Relaxed structures from a DFT study of the Σ19 (331)[1-10] symmetric tilt grain boundary in L12 Al3Sc

They can include metastable forms and reference structures, such as a clean host or a free molecule. Learned potentials proposed many of the starting structures, and made any amorphous part.

One form of the boundary (78 Al and 26 Sc atoms), relaxed in r2SCAN:
104
Lattice="5.7793 0 0 2.8897 12.5958 0 0 0 25.2321" pbc="T T T"
Sc 5.779 3.369 0.939
Al 4.347 9.683 0.899
Al 7.211 9.683 0.899
Al 2.89 3.359 0.956
Al 5.779 12.018 1.818
Al 1.442 5.675 1.884
Al 4.337 5.675 1.884
Sc 2.89 12.013 1.87
Sc 2.89 8.016 2.729
Al 1.43 1.74 2.833
Al 4.35 1.74 2.833
Al 5.779 7.995 2.803
Al 4.364 10.323 3.664
Al 7.194 10.323 3.664
Sc 2.89 4.014 3.822
Al 5.779 4.029 3.875
Sc 2.89 0.028 4.628
Al 4.391 6.352 4.629
Al 7.168 6.352 4.629
Al 2.89 12.573 4.792
Al 2.89 8.907 5.412
Sc 5.779 8.772 5.671
Al 1.404 2.426 5.758
Al 4.376 2.426 5.758
Al 5.779 6.328 6.986
Sc 2.89 6.62 7.013
Al 1.462 0.165 7.092
Al 4.317 0.165 7.092
Sc 2.89 10.459 7.821
Al 1.526 4.243 7.857
Al 4.254 4.243 7.857
Al 5.779 10.616 7.924
Al 2.89 1.928 8.747
Sc 5.779 1.98 8.775
Al 4.376 8.247 8.786
Al 7.182 8.247 8.786
Al 2.89 5.942 9.79
Sc 5.779 5.909 9.785
Al 4.329 12.195 9.765
Al 7.23 12.195 9.765
Al 1.452 3.586 10.672
Al 4.327 3.586 10.672
Al 2.89 9.867 10.693
Sc 5.779 9.878 10.748
Sc 2.89 1.264 11.634
Al 5.779 1.288 11.624
Al 4.333 7.568 11.665
Al 7.226 7.568 11.665
Sc 2.89 5.25 12.594
Al 5.779 5.244 12.58
Al 4.333 11.534 12.594
Al 7.225 11.534 12.594
Al 1.458 2.913 13.515
Al 4.322 2.913 13.515
Sc 2.89 9.226 13.555
Al 5.779 9.237 13.572
Al 2.89 0.578 14.434
Sc 5.779 0.583 14.486
Al 4.332 6.921 14.5
Al 7.227 6.921 14.5
Sc 5.779 4.58 15.345
Al 2.89 4.6 15.419
Al 4.319 10.856 15.449
Al 7.239 10.856 15.449
Al 1.475 2.273 16.28
Al 4.305 2.273 16.28
Sc 5.779 8.582 16.438
Al 2.89 8.567 16.491
Al 1.501 6.243 17.245
Al 4.278 6.243 17.245
Sc 5.779 12.568 17.244
Al 5.779 0.023 17.408
Al 5.779 3.689 18.028
Sc 2.89 3.823 18.287
Al 4.293 10.17 18.374
Al 7.265 10.17 18.374
Sc 5.779 5.976 19.629
Al 2.89 6.268 19.602
Al 4.352 12.431 19.708
Al 7.207 12.431 19.708
Sc 5.779 2.137 20.437
Al 2.89 1.98 20.54
Al 4.415 8.353 20.473
Al 7.143 8.353 20.473
Al 1.487 4.349 21.402
Al 4.293 4.349 21.402
Sc 2.89 10.616 21.391
Al 5.779 10.668 21.363
Al 1.439 0.4 22.381
Al 4.34 0.4 22.381
Sc 2.89 6.687 22.401
Al 5.779 6.654 22.406
Al 5.779 2.729 23.309
Al 4.342 9.009 23.288
Al 7.217 9.009 23.288
Sc 2.89 2.718 23.364
Al 2.89 11.308 24.241
Sc 5.779 11.332 24.25
Al 1.443 5.028 24.282
Al 4.336 5.028 24.282
Al 1.444 1.062 25.21
Al 4.336 1.062 25.21
Sc 5.779 7.346 25.21
Al 2.89 7.352 25.196

One form of the boundary (162 Al and 54 Sc atoms), relaxed in r2SCAN:
216
Lattice="11.5587 0 0 -2.8897 12.5958 0 0 0 26.3504" pbc="T T T"
Al 8.679 4.34 0.649
Al 5.765 4.337 0.665
Al 0.002 4.353 0.668
Al 2.902 4.35 0.683
Al -1.43 10.632 0.7
Sc 1.446 10.641 0.72
Al 4.326 10.632 0.702
Sc 7.228 10.646 0.704
Al 0.01 0.369 1.606
Al 5.759 0.37 1.648
Al 8.666 0.366 1.598
Al -1.428 6.677 1.618
Al 4.323 6.666 1.635
Sc 7.227 6.663 1.573
Al 2.91 0.373 1.653
Sc 1.446 6.685 1.658
Sc 1.455 2.71 2.547
Sc 7.219 2.694 2.529
Al 10.121 2.693 2.523
Al 4.334 2.668 2.588
Al 0.017 8.975 2.64
Al 2.877 8.97 2.648
Al 5.76 8.976 2.588
Al 8.692 8.98 2.581
Al 5.771 4.994 3.434
Al 8.661 4.997 3.427
Al 0.028 5.038 3.49
Al 2.889 5.032 3.492
Sc -1.429 11.319 3.487
Sc 4.323 11.321 3.481
Al 7.227 11.269 3.548
Al 1.448 11.333 3.659
Al 7.228 7.253 4.238
Al -0.001 0.988 4.34
Al 8.683 0.988 4.332
Sc -1.481 7.213 4.521
Al 2.885 1.033 4.566
Al 5.796 1.037 4.566
Sc 4.375 7.192 4.557
Al 1.444 7.298 4.732
Sc 10.11 3.527 5.327
Al 1.455 3.423 5.352
Sc 4.344 3.509 5.404
Al 7.22 3.456 5.35
Al 0.002 9.566 5.401
Al 2.89 9.565 5.403
Al 5.634 9.703 5.398
Al 8.815 9.702 5.399
Sc 7.226 11.823 6.434
Al 7.221 7.937 6.611
Al 8.696 1.643 6.771
Al -0.038 1.651 6.778
Al 2.873 5.673 6.843
Al 4.343 1.101 6.922
Al 0.005 5.726 6.857
Al 5.756 5.59 6.972
Al 8.696 5.613 7.003
Al 1.446 11.143 6.979
Sc -1.26 11.903 7.103
Sc 4.15 11.895 7.108
Sc 7.166 3.345 8.25
Sc 1.488 3.391 8.228
Al -0.104 9.433 8.217
Al 2.995 9.432 8.22
Al 5.769 9.614 8.183
Al 8.676 9.618 8.18
Al 4.319 3.426 8.278
Al 10.115 3.401 8.266
Al -1.453 7.208 8.962
Al 4.34 7.206 8.959
Sc 1.444 7.173 9.11
Al 0.046 0.926 9.204
Al 8.622 0.92 9.205
Al 2.858 0.989 9.23
Al 5.807 0.977 9.245
Sc 7.221 7.188 9.201
Al -1.431 11.238 10.016
Sc 1.442 11.219 10.049
Al 4.318 11.238 10.028
Al 8.665 4.939 10.111
Al -0.001 4.954 10.104
Al 2.886 4.964 10.112
Al 5.774 4.951 10.117
Sc 7.223 11.244 10.11
Al 0.004 8.901 10.984
Al 2.885 8.905 10.992
Al 5.766 8.92 10.988
Al 8.674 8.917 10.982
Al 1.445 2.624 11.054
Al 7.218 2.617 11.071
Sc 10.109 2.626 11.054
Sc 4.332 2.656 11.087
Sc -1.451 6.602 11.946
Al 0.005 0.3 11.975
Al 2.886 0.3 11.961
Al 5.779 0.297 11.98
Al 8.657 0.298 11.991
Al 1.443 6.609 11.954
Sc 4.335 6.606 11.957
Al 7.22 6.605 11.991
Al -0.009 4.275 12.921
Al 2.889 4.281 12.925
Al 5.782 4.283 12.949
Al 8.664 4.277 12.944
Sc -1.45 10.574 12.874
Al 1.449 10.562 12.879
Sc 4.335 10.575 12.898
Al 7.216 10.555 12.903
Al 8.667 8.243 13.844
Al -0.01 8.255 13.824
Al 2.904 8.259 13.84
Sc 1.441 1.95 13.879
Al 4.343 1.964 13.877
Sc 7.223 1.954 13.895
Al 10.099 1.964 13.875
Al 5.767 8.246 13.858
Sc 1.442 5.933 14.748
Al 4.346 5.93 14.81
Sc 7.223 5.911 14.833
Al 10.097 5.919 14.793
Al 0.003 12.229 14.773
Al 2.91 12.226 14.823
Al 5.759 12.223 14.828
Al 8.659 12.227 14.782
Al -1.451 9.902 15.699
Sc 1.45 9.902 15.705
Sc 7.214 9.886 15.722
Al -0.023 3.616 15.756
Al 2.909 3.619 15.763
Al 5.792 3.626 15.823
Al 8.652 3.621 15.815
Al 4.335 9.928 15.763
Al 0.008 7.599 16.602
Al 2.898 7.602 16.609
Al 1.442 1.326 16.724
Sc 4.346 1.275 16.656
Sc 10.098 1.276 16.662
Al 5.78 7.564 16.667
Al 8.641 7.558 16.665
Al 7.221 1.263 16.834
Al 1.441 5.343 17.413
Al -0.014 11.607 17.507
Al 8.67 11.608 17.515
Sc 4.294 5.403 17.732
Sc 10.15 5.382 17.696
Al 2.873 11.559 17.741
Al 5.784 11.563 17.741
Al 7.225 5.297 17.907
Sc -1.441 9.069 18.502
Al 1.449 9.139 18.526
Al 7.214 9.173 18.527
Al -0.146 2.894 18.574
Al 3.035 2.893 18.574
Al 5.779 3.031 18.578
Al 8.667 3.029 18.576
Sc 4.325 9.087 18.579
Sc 1.443 0.772 19.609
Al 1.448 4.659 19.786
Al -0.027 10.953 19.946
Al 5.796 6.923 20.018
Al 8.664 6.87 20.032
Al 8.707 10.945 19.953
Al 2.913 7.006 20.147
Al 4.326 11.495 20.097
Al 7.223 1.453 20.155
Al -0.027 6.983 20.178
Sc 4.519 0.7 20.283
Sc 9.929 0.693 20.278
Al -0.007 2.978 21.355
Al 2.9 2.982 21.358
Al 5.674 3.164 21.395
Al 8.773 3.163 21.392
Al -1.446 9.194 21.442
Sc 7.181 9.205 21.403
Sc 1.503 9.251 21.425
Al 4.35 9.17 21.453
Al 4.329 5.39 22.135
Al 10.122 5.387 22.137
Sc 7.225 5.423 22.285
Sc 1.448 5.408 22.376
Al 2.862 11.618 22.42
Al 5.811 11.607 22.405
Al 0.047 11.676 22.38
Al 8.623 11.67 22.379
Al 4.351 1.358 23.204
Sc 7.227 1.377 23.224
Al 10.1 1.358 23.191
Sc 1.446 1.352 23.285
Al 2.895 7.645 23.292
Al 5.783 7.631 23.287
Al 8.67 7.642 23.279
Al 0.004 7.657 23.286
Al -0.005 3.679 24.157
Al 2.903 3.676 24.163
Al 5.784 3.691 24.167
Al 8.665 3.695 24.159
Sc -1.44 9.969 24.229
Al 1.451 9.979 24.246
Al 7.224 9.971 24.229
Sc 4.337 9.94 24.262
Sc 4.334 5.99 25.132
Al 7.226 5.987 25.129
Sc 10.12 5.993 25.121
Al 5.783 12.296 25.136
Al 1.449 5.99 25.166
Al 0.012 12.298 25.166
Al 2.89 12.299 25.156
Al 8.664 12.296 25.15
Sc 10.119 2.022 26.049
Al 1.453 2.041 26.078
Sc 4.334 2.021 26.073
Al 7.22 2.033 26.055
Al 0.005 8.318 26.119
Al 2.887 8.313 26.125
Al 5.78 8.315 26.1
Al 8.678 8.32 26.096

One form of the boundary (78 Al and 26 Sc atoms), relaxed in r2SCAN:
104
Lattice="5.7793 0 0 2.8897 12.5958 0 0 0 24.9573" pbc="T T T"
Al 2.892 2.316 0.745
Al 5.777 2.316 0.745
Al 4.335 8.628 0.71
Sc 7.224 8.623 0.71
Sc 1.445 4.647 1.702
Al 4.335 4.633 1.694
Al 2.895 10.947 1.685
Al 5.774 10.947 1.685
Sc 1.445 0.655 2.619
Al 2.891 6.964 2.581
Al 5.778 6.964 2.581
Al 4.335 0.653 2.672
Al 7.224 9.23 3.419
Al 2.894 2.952 3.548
Al 5.775 2.952 3.548
Sc 4.335 9.207 3.584
Al 1.445 5.458 4.536
Sc 4.335 5.469 4.5
Al 2.943 11.66 4.518
Al 5.726 11.66 4.518
Sc 4.335 1.244 5.595
Al 7.224 9.935 5.851
Al 2.89 3.652 6.033
Al 5.779 3.652 6.033
Al 2.89 7.597 6.033
Al 5.779 7.597 6.033
Al 4.335 9.935 6.214
Sc 1.445 1.244 6.47
Al 4.335 5.458 7.529
Al 2.837 11.66 7.547
Al 5.832 11.66 7.547
Sc 1.445 5.469 7.565
Al 2.885 2.952 8.517
Al 5.784 2.952 8.517
Sc 7.224 9.207 8.481
Al 4.335 9.23 8.646
Al 1.445 0.653 9.393
Sc 4.335 0.655 9.446
Al 2.889 6.964 9.484
Al 5.78 6.964 9.484
Al 1.445 4.633 10.371
Sc 4.335 4.647 10.363
Al 2.884 10.947 10.38
Al 5.785 10.947 10.38
Al 2.887 2.316 11.32
Al 5.782 2.316 11.32
Sc 4.335 8.623 11.355
Al 7.224 8.628 11.355
Sc 1.445 0 12.272
Al 4.335 0 12.272
Al 2.89 6.298 12.272
Al 5.779 6.298 12.272
Sc 1.445 3.973 13.189
Al 4.335 3.968 13.188
Al 2.892 10.28 13.224
Al 5.777 10.28 13.224
Al 2.895 1.649 14.163
Al 5.774 1.649 14.163
Sc 7.224 7.949 14.18
Al 4.335 7.963 14.173
Al 2.891 5.631 15.06
Al 5.778 5.631 15.06
Sc 7.224 11.94 15.098
Al 4.335 11.943 15.15
Al 1.445 3.366 15.898
Al 2.894 9.644 16.026
Al 5.775 9.644 16.026
Sc 4.335 3.389 16.063
Al 2.943 0.936 16.997
Al 5.726 0.936 16.997
Sc 4.335 7.127 16.979
Al 7.224 7.137 17.015
Sc 4.335 11.352 18.073
Al 1.445 2.661 18.33
Al 2.89 4.999 18.511
Al 5.779 4.999 18.511
Al 2.89 8.944 18.511
Al 5.779 8.944 18.511
Al 4.335 2.661 18.692
Sc 7.224 11.352 18.949
Al 2.837 0.936 20.026
Al 5.832 0.936 20.026
Al 4.335 7.137 20.007
Sc 7.224 7.127 20.044
Sc 1.445 3.389 20.959
Al 2.885 9.644 20.996
Al 5.784 9.644 20.996
Al 4.335 3.366 21.125
Sc 4.335 11.94 21.924
Al 7.224 11.943 21.872
Al 2.889 5.631 21.962
Al 5.78 5.631 21.962
Sc 4.335 7.949 22.842
Al 7.224 7.963 22.85
Al 2.884 1.649 22.859
Al 5.785 1.649 22.859
Al 1.445 3.968 23.834
Sc 4.335 3.973 23.834
Al 2.887 10.28 23.799
Al 5.782 10.28 23.799
Al 1.445 0 24.75
Sc 4.335 0 24.75
Al 2.89 6.298 24.75
Al 5.779 6.298 24.75

One form of the boundary (78 Al and 26 Sc atoms), relaxed in r2SCAN:
104
Lattice="5.7793 0 0 2.8897 12.5958 0 0 0 25.2618" pbc="T T T"
Al 1.209 4.314 0.712
Sc 4.099 4.316 0.715
Al 2.645 10.603 0.708
Al 5.543 10.601 0.72
Sc 4.1 0.338 1.648
Al 1.209 0.338 1.662
Al 2.65 6.621 1.668
Al 5.533 6.631 1.672
Al 4.083 8.93 2.547
Al 2.673 2.646 2.605
Al 5.565 2.647 2.569
Sc 6.988 8.943 2.635
Sc 1.2 4.99 3.544
Al 5.52 11.296 3.522
Al 8.369 11.332 3.539
Al 4.101 4.968 3.569
Sc 1.227 0.972 4.509
Al 2.652 7.21 4.547
Al 5.502 7.288 4.545
Al 4.111 0.972 4.589
Sc 3.899 9.599 5.228
Al 5.484 3.249 5.28
Al 2.681 3.302 5.307
Al 6.748 9.577 5.378
Al 5.73 11.918 6.448
Al 1.445 5.58 6.557
Sc 4.335 5.565 6.557
Al 2.939 11.918 6.665
Al 7.701 9.577 7.736
Al 3.185 3.249 7.833
Al 5.988 3.302 7.806
Sc 4.77 9.599 7.885
Al 4.558 0.972 8.525
Sc 1.662 0.972 8.604
Al 6.017 7.21 8.566
Al 3.167 7.288 8.568
Al 4.568 4.968 9.544
Sc 1.69 4.99 9.569
Al 3.149 11.296 9.591
Al 6.079 11.332 9.575
Al 3.104 2.647 10.544
Al 5.996 2.646 10.509
Sc 7.46 8.943 10.478
Al 4.586 8.93 10.567
Al 3.136 6.631 11.441
Al 6.019 6.621 11.446
Al 1.681 0.338 11.451
Sc 4.569 0.338 11.465
Al 1.68 4.314 12.401
Sc 4.57 4.316 12.398
Al 3.126 10.601 12.393
Al 6.024 10.603 12.406
Al 6.024 1.993 13.339
Sc 4.57 8.279 13.346
Al 7.46 8.281 13.343
Al 3.126 1.995 13.351
Al 3.136 5.965 14.303
Al 6.019 5.975 14.298
Sc 4.569 12.257 14.279
Al 7.46 12.258 14.293
Al 4.586 3.666 15.178
Al 3.104 9.949 15.2
Al 5.996 9.95 15.236
Sc 1.681 3.653 15.266
Al 0.3 1.264 16.169
Al 3.149 1.3 16.153
Al 4.568 7.627 16.2
Sc 7.469 7.605 16.175
Sc 7.442 11.623 17.14
Al 3.167 5.308 17.176
Al 6.017 5.386 17.178
Al 4.558 11.624 17.22
Sc 4.77 2.997 17.859
Al 3.185 9.346 17.911
Al 5.988 9.294 17.938
Al 1.921 3.019 18.009
Al 2.939 0.678 19.079
Sc 4.335 7.03 19.188
Al 7.224 7.016 19.188
Al 5.73 0.678 19.296
Al 0.968 3.019 20.367
Al 2.681 9.294 20.437
Sc 3.899 2.997 20.516
Al 5.484 9.346 20.464
Al 5.502 5.308 21.199
Al 2.652 5.386 21.197
Al 4.111 11.624 21.156
Sc 7.007 11.623 21.235
Al 2.59 1.264 22.206
Al 5.52 1.3 22.222
Al 4.101 7.627 22.175
Sc 6.979 7.605 22.2
Sc 1.209 3.653 23.109
Al 2.673 9.95 23.139
Al 4.083 3.666 23.197
Al 5.565 9.949 23.175
Al 2.65 5.975 24.077
Al 5.533 5.965 24.072
Sc 4.1 12.257 24.096
Al 6.988 12.258 24.082
Al 2.645 1.993 25.037
Al 5.543 1.995 25.024
Sc 4.099 8.279 25.029
Al 6.989 8.281 25.032

One form of the boundary (156 Al and 52 Sc atoms), relaxed in r2SCAN:
208
Lattice="11.5587 0 0 2.8897 12.5958 0 0 0 25.3553" pbc="T T T"
Al 11.525 5.176 0.018
Al 12.954 11.452 0.003
Al 2.872 1.168 0.905
Al 5.669 1.171 0.913
Al 8.66 1.178 0.93
Al 11.456 1.174 0.904
Sc 4.282 7.477 0.872
Al 7.176 7.514 0.915
Sc 10.063 7.483 0.933
Al 12.952 7.507 0.961
Al 7.174 3.488 1.847
Al 5.731 9.786 1.811
Al 11.558 9.783 1.813
Al 1.394 3.474 1.862
Sc 4.283 3.525 1.86
Sc 10.062 3.522 1.896
Al 2.859 9.798 1.87
Al 8.625 9.798 1.865
Al 4.257 12.374 2.68
Al 10.039 12.364 2.685
Al 2.787 5.83 2.799
Al 5.769 5.84 2.788
Al 11.54 5.841 2.839
Al 8.572 5.853 2.825
Sc 7.131 12.036 2.984
Sc 12.932 12.056 3.003
Al 4.255 7.918 3.633
Al 2.876 1.875 3.75
Al 5.716 1.854 3.745
Al 8.635 1.872 3.746
Al 11.488 1.892 3.815
Al 10.031 7.852 3.882
Sc 7.138 8.349 3.933
Sc 12.909 8.32 3.977
Al 10.277 10.346 4.17
Al 4.468 10.39 4.236
Sc 1.434 4.104 4.643
Sc 7.161 4.104 4.599
Al 4.313 4.167 4.777
Al 10.056 4.153 4.78
Sc 7.228 0.228 5.605
Sc 1.457 0.279 5.616
Al 2.92 6.392 5.59
Al 5.747 6.39 5.562
Al 4.363 0.389 5.739
Al 8.628 6.346 5.691
Al 11.516 6.284 5.717
Al 10.136 0.519 5.777
Al 4.363 8.576 6.255
Al 2.655 10.633 6.295
Al 6.093 10.61 6.328
Al 8.71 10.383 6.361
Al 11.612 10.393 6.417
Al 2.929 2.573 6.737
Al 5.719 2.592 6.687
Al 8.546 2.663 6.676
Sc 11.437 3.023 7.192
Al 10.106 8.04 7.253
Sc 7.158 8.112 7.438
Sc 13.1 8.086 7.493
Al 6.867 4.92 7.595
Al 2.121 4.898 7.703
Al 5.741 0.075 8.039
Al 8.781 0.15 8.036
Al 2.978 0.109 8.065
Al 11.555 0.171 8.066
Sc 4.418 6.577 8.152
Al 11.274 5.723 8.376
Al 9.156 4.2 8.826
Sc 4.373 10.27 8.784
Al 4.536 3.913 8.852
Sc 10.159 10.364 8.926
Al 7.272 10.528 8.938
Al 13.048 10.576 8.9
Sc 7.236 1.985 9.654
Al 10.212 1.829 9.767
Sc 1.559 1.934 9.772
Al 4.383 1.589 9.853
Al 8.76 8.022 9.861
Al 11.514 8.03 9.89
Al 2.976 8.097 9.986
Al 5.828 8.113 9.983
Sc 7.219 5.682 10.562
Sc 1.538 5.738 10.669
Al 11.601 12.142 10.74
Al 10.145 5.812 10.819
Al 2.96 12.093 10.753
Al 5.771 12.055 10.781
Al 8.771 12.093 10.786
Al 4.382 5.824 10.882
Al 8.734 3.46 11.638
Al 5.803 3.436 11.706
Al 2.984 3.458 11.706
Al 11.636 3.462 11.702
Al 4.378 9.738 11.722
Al 10.154 9.709 11.715
Sc 13.027 9.767 11.724
Sc 7.288 9.786 11.76
Sc 10.172 1.143 12.616
Al 7.28 1.173 12.647
Al 8.698 7.405 12.628
Al 1.495 1.144 12.68
Sc 4.376 1.108 12.65
Al 2.924 7.42 12.696
Al 5.854 7.407 12.673
Al 11.617 7.412 12.655
Sc 10.167 5.118 13.55
Al 1.497 5.089 13.638
Sc 4.385 5.113 13.611
Al 7.273 5.082 13.593
Al 2.992 11.422 13.582
Al 5.789 11.417 13.608
Al 8.78 11.424 13.59
Al 11.577 11.428 13.583
Al 2.891 2.813 14.49
Al 5.824 2.798 14.543
Al 8.717 2.81 14.489
Al 11.59 2.797 14.548
Al 7.274 9.108 14.525
Sc 10.165 9.07 14.538
Al 13.054 9.122 14.539
Sc 4.386 9.074 14.574
Al 4.41 0.231 15.362
Al 10.191 0.222 15.357
Al 5.876 6.743 15.502
Al 2.909 6.755 15.517
Al 8.68 6.756 15.466
Al 11.661 6.766 15.476
Sc 1.516 0.54 15.68
Sc 7.317 0.56 15.661
Al 10.193 4.678 16.31
Al 5.814 10.724 16.424
Al 8.732 10.742 16.422
Al 11.572 10.721 16.427
Al 2.96 10.704 16.492
Sc 7.31 4.246 16.611
Al 4.418 4.744 16.559
Sc 1.539 4.276 16.655
Al 4.171 2.25 16.847
Al 9.98 2.206 16.913
Sc 7.287 8.491 17.276
Sc 13.014 8.492 17.321
Al 4.393 8.442 17.458
Al 10.135 8.429 17.455
Al 8.702 6.206 18.24
Al 11.528 6.203 18.268
Sc 12.992 12.317 18.293
Sc 7.221 12.368 18.283
Al 5.821 6.25 18.369
Al 2.933 6.312 18.395
Al 10.085 12.207 18.416
Al 4.312 12.076 18.454
Al 10.085 4.02 18.932
Al 8.355 1.986 19.005
Al 11.794 1.963 18.973
Al 5.738 2.212 19.039
Al 2.836 2.203 19.095
Al 5.902 9.933 19.353
Al 8.729 10.004 19.365
Al 11.519 10.023 19.414
Al 4.342 4.556 19.931
Sc 3.011 9.572 19.87
Sc 7.29 4.484 20.116
Sc 1.348 4.509 20.171
Al 7.581 7.676 20.273
Al 12.328 7.697 20.38
Al 2.894 12.424 20.744
Al 5.667 12.446 20.713
Al 8.707 12.521 20.717
Al 11.47 12.487 20.743
Sc 10.031 6.019 20.83
Al 3.175 6.872 21.054
Sc 10.075 2.325 21.462
Al 5.293 8.395 21.504
Al 9.912 8.683 21.53
Al 1.401 2.02 21.578
Al 7.177 2.068 21.616
Sc 4.289 2.232 21.604
Sc 7.212 10.61 22.332
Sc 12.89 10.661 22.449
Al 4.236 10.766 22.445
Al 5.688 4.574 22.538
Al 10.065 11.007 22.531
Al 2.934 4.566 22.567
Al 8.621 4.483 22.66
Al 11.473 4.499 22.664
Sc 7.229 6.914 23.239
Sc 12.91 6.858 23.347
Al 2.847 0.454 23.418
Al 11.488 0.503 23.431
Al 5.677 0.502 23.464
Al 8.678 0.541 23.458
Al 4.304 6.784 23.497
Al 10.066 6.772 23.559
Al 5.714 9.135 24.315
Sc 1.422 2.829 24.402
Sc 7.161 2.81 24.437
Al 4.295 2.887 24.392
Al 10.07 2.858 24.4
Al 2.813 9.133 24.379
Al 11.465 9.138 24.383
Al 8.646 9.16 24.383
Al 2.832 5.183 25.332
Al 5.75 5.19 25.305
Al 7.169 11.423 25.324
Sc 4.276 11.453 25.294
Sc 10.073 11.488 25.328
Al 8.594 5.189 25.35

The cleaved cell (78 Al and 26 Sc atoms), relaxed in r2SCAN:
104
Lattice="5.7793 0 0 2.8897 12.5958 0 0 0 38.2321" pbc="T T F"
Al 5.78 6.416 7.125
Sc 2.89 6.61 7.165
Al 1.497 0.182 7.264
Al 4.284 0.182 7.264
Al 1.481 4.255 8.039
Al 4.3 4.255 8.039
Al 5.78 10.54 7.985
Sc 2.89 10.508 8.135
Al 2.89 1.954 8.822
Al 4.371 8.217 8.965
Al 7.19 8.217 8.965
Sc 5.78 1.93 9.076
Al 2.89 5.908 9.978
Al 4.364 12.205 9.973
Al 7.196 12.205 9.973
Sc 5.78 5.933 10.064
Al 1.465 3.605 10.885
Al 4.316 3.605 10.885
Al 2.89 9.877 10.926
Sc 5.78 9.869 10.928
Sc 2.89 1.274 11.848
Al 5.78 1.267 11.854
Al 4.33 7.574 11.877
Al 7.23 7.574 11.877
Al 5.78 5.248 12.81
Sc 2.89 5.259 12.829
Al 4.348 11.531 12.821
Al 7.212 11.531 12.821
Al 1.462 2.912 13.745
Al 4.319 2.912 13.745
Sc 2.89 9.223 13.772
Al 5.78 9.238 13.796
Al 2.89 0.575 14.668
Sc 5.78 0.584 14.71
Al 4.332 6.926 14.735
Al 7.228 6.926 14.735
Al 2.89 4.594 15.646
Sc 5.78 4.577 15.569
Al 4.329 10.861 15.666
Al 7.231 10.861 15.666
Al 1.478 2.273 16.515
Al 4.303 2.273 16.515
Al 2.89 8.576 16.716
Sc 5.78 8.581 16.688
Al 1.5 6.229 17.459
Al 4.281 6.229 17.459
Sc 5.78 12.571 17.484
Al 5.78 0.038 17.635
Al 5.78 3.695 18.253
Sc 2.89 3.832 18.536
Al 4.288 10.182 18.593
Al 7.272 10.182 18.593
Sc 5.78 5.99 19.838
Al 2.89 6.295 19.801
Al 4.35 12.427 19.943
Al 7.21 12.427 19.943
Sc 5.78 2.14 20.645
Al 4.42 8.376 20.681
Al 7.14 8.376 20.681
Al 2.89 1.973 20.777
Al 1.479 4.357 21.619
Al 4.301 4.357 21.619
Sc 2.89 10.624 21.617
Al 5.78 10.683 21.61
Al 1.435 0.409 22.615
Al 4.346 0.409 22.615
Sc 2.89 6.702 22.592
Al 5.78 6.671 22.612
Al 5.78 2.74 23.515
Al 4.343 9.021 23.509
Al 7.217 9.021 23.509
Sc 2.89 2.732 23.599
Al 1.437 5.053 24.481
Al 4.344 5.053 24.481
Al 2.89 11.32 24.462
Sc 5.78 11.337 24.5
Al 1.436 1.066 25.426
Al 4.345 1.066 25.426
Al 2.89 7.366 25.408
Sc 5.78 7.368 25.41
Al 2.89 3.394 26.389
Sc 5.78 3.404 26.373
Al 4.341 9.678 26.365
Al 7.219 9.678 26.365
Al 1.428 5.726 27.338
Al 4.353 5.726 27.338
Sc 2.89 11.987 27.294
Al 5.78 11.995 27.317
Sc 2.89 8.045 28.177
Al 1.415 1.732 28.264
Al 4.366 1.732 28.264
Al 5.78 8.015 28.253
Sc 2.89 4.059 29.152
Al 4.297 10.336 29.264
Al 7.263 10.336 29.264
Al 5.78 4.084 29.413
Sc 2.89 0.026 30.101
Al 5.78 0.069 30.234
Al 4.372 6.376 30.201
Al 7.188 6.376 30.201
Al 1.394 2.304 30.966
Al 4.387 2.304 30.966
Al 2.89 8.553 31.108
Sc 5.78 8.734 31.061
